Relaxed structures: I4/mmm BaO2(001) on F-43m SiGe(110)

3 cells of BaO2(001) on 2 of SiGe(110), with [100] along [1-10]; the film is strained by +3.2% and −2.7% in the plane and +0.1% along its normal. The learned potential PET-MAD placed the film on the substrate, for up to three pairs of terminations. DFT then relaxed up to 6 Å on each side of the interface, with the rest of the substrate held and the rest of the film rigid, and the same atoms of each slab alone.

The interface (18 Ba, 24 Ge, 4 H, 36 O and 24 Si atoms), relaxed in r2SCAN+rVV10:
106
Lattice="3.9106 0 0 0 11.061 0 0 0 57.6" pbc="T T F"
H 1.962 3.64 6.849
H 1.962 9.171 6.849
H 0.014 0.519 6.879
H 0.014 6.05 6.879
Si 0.007 1.399 8.086
Ge 1.963 2.748 8.101
Si 0.007 6.929 8.086
Ge 1.963 8.278 8.101
Ge 0.007 0.002 10.021
Si 1.961 4.153 10.021
Ge 0.007 5.533 10.021
Si 1.961 9.684 10.021
Si 0.003 1.384 11.974
Ge 1.959 2.766 11.976
Si 0.003 6.914 11.974
Ge 1.959 8.297 11.976
Ge 0 0 13.93
Si 1.955 4.148 13.93
Ge 0 5.53 13.93
Si 1.955 9.678 13.93
Si 0 1.383 15.885
Ge 1.955 2.765 15.885
Si 0 6.913 15.885
Ge 1.955 8.296 15.885
Ge 0 0 17.84
Si 1.955 4.148 17.84
Ge 0 5.53 17.84
Si 1.955 9.678 17.84
Si 0 1.383 19.796
Ge 1.955 2.765 19.796
Si 0 6.913 19.796
Ge 1.955 8.296 19.796
Ge 0 0 21.751
Si 1.955 4.148 21.751
Ge 0 5.53 21.751
Si 1.955 9.678 21.751
Si 0 1.383 23.706
Ge 1.955 2.765 23.706
Si 0 6.913 23.706
Ge 1.955 8.296 23.706
Ge 3.904 11.053 25.638
Si 1.951 4.152 25.687
Ge 3.906 5.563 25.708
Si 1.948 9.677 25.669
Si 3.903 1.34 27.62
Ge 1.936 8.336 27.64
Ge 1.947 2.72 27.659
Si 3.886 6.917 27.729
Si 1.96 4.574 29.124
Ge 3.904 10.885 29.423
Ge 0.004 5.737 29.848
Si 1.942 9.592 29.767
O 1.951 8.591 30.975
O 1.502 2.352 32.23
O 1.597 5.887 32.288
Ba 3.772 7.966 32.894
Ba 3.505 4.152 33.039
Ba 3.365 0.462 33.124
O 1.509 2.381 33.704
O 1.589 6.009 33.736
O 1.448 9.871 33.653
O 3.486 7.868 35.643
O 3.468 0.61 35.658
O 3.486 4.218 35.652
Ba 1.52 9.755 36.25
Ba 1.52 2.384 36.404
Ba 1.54 6.085 36.387
O 3.484 0.542 37.121
O 3.484 4.229 37.121
O 3.484 7.916 37.121
O 1.529 2.386 39.04
O 1.529 6.073 39.04
O 1.529 9.76 39.04
Ba 3.484 0.542 39.786
Ba 3.484 4.229 39.786
Ba 3.484 7.916 39.786
O 1.529 2.386 40.532
O 1.529 6.073 40.532
O 1.529 9.76 40.532
O 3.484 0.542 42.45
O 3.484 4.229 42.45
O 3.484 7.916 42.45
Ba 1.529 2.386 43.196
Ba 1.529 6.073 43.196
Ba 1.529 9.76 43.196
O 3.484 0.542 43.942
O 3.484 4.229 43.942
O 3.484 7.916 43.942
O 1.529 2.386 45.861
O 1.529 6.073 45.861
O 1.529 9.76 45.861
Ba 3.479 0.537 46.595
Ba 3.479 4.224 46.595
Ba 3.479 7.911 46.595
O 1.526 2.387 47.339
O 1.526 6.074 47.339
O 1.526 9.761 47.339
O 3.48 0.536 49.235
O 3.48 4.223 49.235
O 3.48 7.91 49.235
Ba 1.523 2.373 49.97
Ba 1.523 6.06 49.97
Ba 1.523 9.747 49.97
O 3.48 0.534 50.729
O 3.48 4.221 50.729
O 3.48 7.908 50.729

The strained slab of I4/mmm BaO2(001) alone (18 Ba and 36 O atoms), relaxed in r2SCAN+rVV10:
54
Lattice="3.9106 0 0 0 11.061 0 0 0 32" pbc="T T F"
O 1.518 2.434 6.749
O 1.518 6.121 6.749
O 1.518 9.808 6.749
Ba 3.473 0.589 7.52
Ba 3.473 4.276 7.52
Ba 3.473 7.963 7.52
O 1.518 2.435 8.239
O 1.518 6.122 8.239
O 1.518 9.809 8.239
O 3.474 0.596 10.152
O 3.474 4.283 10.152
O 3.474 7.97 10.152
Ba 1.519 2.437 10.889
Ba 1.519 6.124 10.889
Ba 1.519 9.811 10.889
O 3.475 0.596 11.63
O 3.475 4.283 11.63
O 3.475 7.97 11.63
O 1.52 2.439 13.548
O 1.52 6.126 13.548
O 1.52 9.813 13.548
Ba 3.475 0.596 14.294
Ba 3.475 4.283 14.294
Ba 3.475 7.97 14.294
O 1.52 2.439 15.04
O 1.52 6.126 15.04
O 1.52 9.813 15.04
O 3.475 0.596 16.959
O 3.475 4.283 16.959
O 3.475 7.97 16.959
Ba 1.52 2.439 17.704
Ba 1.52 6.126 17.704
Ba 1.52 9.813 17.704
O 3.475 0.596 18.45
O 3.475 4.283 18.45
O 3.475 7.97 18.45
O 1.52 2.439 20.369
O 1.52 6.126 20.369
O 1.52 9.813 20.369
Ba 3.47 0.59 21.103
Ba 3.47 4.277 21.103
Ba 3.47 7.964 21.103
O 1.518 2.441 21.848
O 1.518 6.128 21.848
O 1.518 9.815 21.848
O 3.471 0.59 23.743
O 3.471 4.277 23.743
O 3.471 7.964 23.743
Ba 1.514 2.426 24.478
Ba 1.514 6.113 24.478
Ba 1.514 9.8 24.478
O 3.471 0.587 25.237
O 3.471 4.274 25.237
O 3.471 7.961 25.237
